Relaxed crystal structures

NaMgWN3 (Pca21), relaxed in r2SCAN:
{"group": "Pca2_1", "cell": {"a": 6.029, "b": 10.632, "c": 5.348}, "sites": [["W", "4a", 0.9086, 0.7295, 0], ["Mg", "4a", 0.0912, 0.5767, 0.5024], ["Na", "4a", 0.0784, 0.9139, 0.465], ["N", "4a", 0.8849, 0.7182, 0.3577], ["N", "4a", 0.0777, 0.59, 0.8963], ["N", "4a", 0.0368, 0.8726, 0.9185]]}

BaMgTaN3 (Cmcm), relaxed in r2SCAN:
{"group": "Cmcm", "cell": {"a": 3.852, "b": 21.985, "c": 4.228}, "sites": [["Ta", "4c", 0, 0.0927, 0.25], ["Mg", "4c", 0.5, 0.0412, 0.75], ["Ba", "4c", 0.5, 0.1886, 0.75], ["N", "4c", 0.5, 0.0571, 0.25], ["N", "4c", 0, 0.0821, 0.75], ["N", "4c", 0, 0.1787, 0.25]]}

SrMgTaN3 (Cmcm), relaxed in r2SCAN:
{"group": "Cmcm", "cell": {"a": 3.724, "b": 21.503, "c": 4.193}, "sites": [["Ta", "4c", 0, 0.0987, 0.25], ["Mg", "4c", 0.5, 0.0429, 0.75], ["Sr", "4c", 0.5, 0.1922, 0.75], ["N", "4c", 0.5, 0.0573, 0.25], ["N", "4c", 0, 0.0894, 0.75], ["N", "4c", 0, 0.1872, 0.25]]}

NaMgWN3 (C2/m), relaxed in r2SCAN:
{"group": "C2/m", "cell": {"a": 20.731, "b": 3.711, "c": 4.097, "beta": 88.84}, "sites": [["W", "4i", 0.1016, 0, 0.2721], ["Mg", "4i", 0.5442, 0, 0.7487], ["Na", "4i", 0.6992, 0, 0.7663], ["N", "4i", 0.5611, 0, 0.2403], ["N", "4i", 0.0863, 0, 0.7397], ["N", "4i", 0.1858, 0, 0.2401]]}

BaSrMg2Ta2N6 (Pmmn), relaxed in r2SCAN:
{"group": "Pmmn", "origin": 2, "cell": {"a": 3.785, "b": 4.212, "c": 21.784}, "sites": [["Ta", "2a", 0.25, 0.25, 0.3396], ["Mg", "2a", 0.25, 0.25, 0.7137], ["Ba", "2a", 0.25, 0.25, 0.5622], ["N", "2b", 0.25, 0.75, 0.6987], ["N", "2b", 0.25, 0.75, 0.3298], ["N", "2a", 0.25, 0.25, 0.4267], ["Ta", "2b", 0.25, 0.75, 0.1485], ["Mg", "2b", 0.25, 0.75, 0.7977], ["Sr", "2b", 0.25, 0.75, 0.943], ["N", "2a", 0.25, 0.25, 0.8128], ["N", "2a", 0.25, 0.25, 0.1582], ["N", "2b", 0.25, 0.75, 0.0614]]}

BaSrMg2Ta2N6 (Pmmn), relaxed in PBEsol:
{"group": "Pmmn", "origin": 2, "cell": {"a": 3.765, "b": 4.202, "c": 21.681}, "sites": [["Ta", "2a", 0.25, 0.25, 0.341], ["Mg", "2a", 0.25, 0.25, 0.7128], ["Ba", "2a", 0.25, 0.25, 0.5617], ["N", "2b", 0.25, 0.75, 0.6978], ["N", "2b", 0.25, 0.75, 0.3319], ["N", "2a", 0.25, 0.25, 0.4285], ["Ta", "2b", 0.25, 0.75, 0.1482], ["Mg", "2b", 0.25, 0.75, 0.7975], ["Sr", "2b", 0.25, 0.75, 0.9431], ["N", "2a", 0.25, 0.25, 0.8127], ["N", "2a", 0.25, 0.25, 0.1572], ["N", "2b", 0.25, 0.75, 0.0607]]}

BaMgVN3 (Cmcm), relaxed in r2SCAN:
{"group": "Cmcm", "cell": {"a": 3.68, "b": 21.631, "c": 4.158}, "sites": [["V", "4c", 0, 0.0942, 0.25], ["Mg", "4c", 0.5, 0.0408, 0.75], ["Ba", "4c", 0.5, 0.1834, 0.75], ["N", "4c", 0.5, 0.06, 0.25], ["N", "4c", 0, 0.0853, 0.75], ["N", "4c", 0, 0.1736, 0.25]]}

BaCaMg2Nb2N6 (Pmmn), relaxed in r2SCAN:
{"group": "Pmmn", "origin": 2, "cell": {"a": 3.706, "b": 4.233, "c": 21.661}, "sites": [["Nb", "2a", 0.25, 0.25, 0.3379], ["Mg", "2a", 0.25, 0.25, 0.7174], ["Ba", "2a", 0.25, 0.25, 0.5634], ["N", "2b", 0.25, 0.75, 0.7041], ["N", "2b", 0.25, 0.75, 0.3292], ["N", "2a", 0.25, 0.25, 0.4252], ["Nb", "2b", 0.25, 0.75, 0.1409], ["Mg", "2b", 0.25, 0.75, 0.8031], ["Ca", "2b", 0.25, 0.75, 0.9464], ["N", "2a", 0.25, 0.25, 0.8164], ["N", "2a", 0.25, 0.25, 0.1489], ["N", "2b", 0.25, 0.75, 0.054]]}

BaSrMg2Ta2N6 (Amm2), relaxed in r2SCAN:
{"group": "Amm2", "cell": {"a": 5.659, "b": 5.695, "c": 10.684}, "sites": [["Ba", "2a", 0, 0, 0.2395], ["Sr", "2b", 0.5, 0, 0.76], ["Mg", "2a", 0, 0, 0.9338], ["Mg", "2b", 0.5, 0, 0.0639], ["Ta", "2a", 0, 0, 0.5577], ["Ta", "2b", 0.5, 0, 0.4402], ["N", "2a", 0, 0, 0.7358], ["N", "2b", 0.5, 0, 0.2621], ["N", "8f", 0.25, 0.2599, -0.0014]]}

BaSrMg2Ta2N6 (P21/m), relaxed in r2SCAN:
{"group": "P2_1/m", "cell": {"a": 5.692, "b": 5.658, "c": 10.68, "beta": 89.94}, "sites": [["Sr", "2e", 0.7591, 0.25, 0.989], ["Ba", "2e", 0.2608, 0.25, 0.4915], ["Mg", "2e", 0.7559, 0.25, 0.6859], ["Mg", "2e", 0.2568, 0.25, 0.1841], ["Ta", "2e", 0.7556, 0.25, 0.3065], ["Ta", "2e", 0.2542, 0.25, 0.8111], ["N", "2e", 0.7679, 0.25, 0.4845], ["N", "2e", 0.2686, 0.25, 0.9888], ["N", "4f", 0.0091, 0, 0.7607], ["N", "4f", 0.4891, 0.0009, 0.7428]]}

BaSrMg2Ta2N6 (P2/c), relaxed in r2SCAN:
{"group": "P2/n", "cell": {"a": 5.665, "b": 10.788, "c": 5.639, "beta": 98.12}, "sites": [["Sr", "2f", 0.75, 0.9903, 0.25], ["Ba", "2e", 0.25, 0.4915, 0.25], ["Mg", "2f", 0.75, 0.6858, 0.25], ["Mg", "2e", 0.25, 0.1823, 0.25], ["Ta", "2f", 0.75, 0.3052, 0.25], ["Ta", "2e", 0.25, 0.8115, 0.25], ["N", "2f", 0.75, 0.4824, 0.25], ["N", "2e", 0.25, 0.988, 0.25], ["N", "4g", 0.0116, 0.7251, 0.0008], ["N", "4g", 0.4894, 0.781, -0.0001]]}
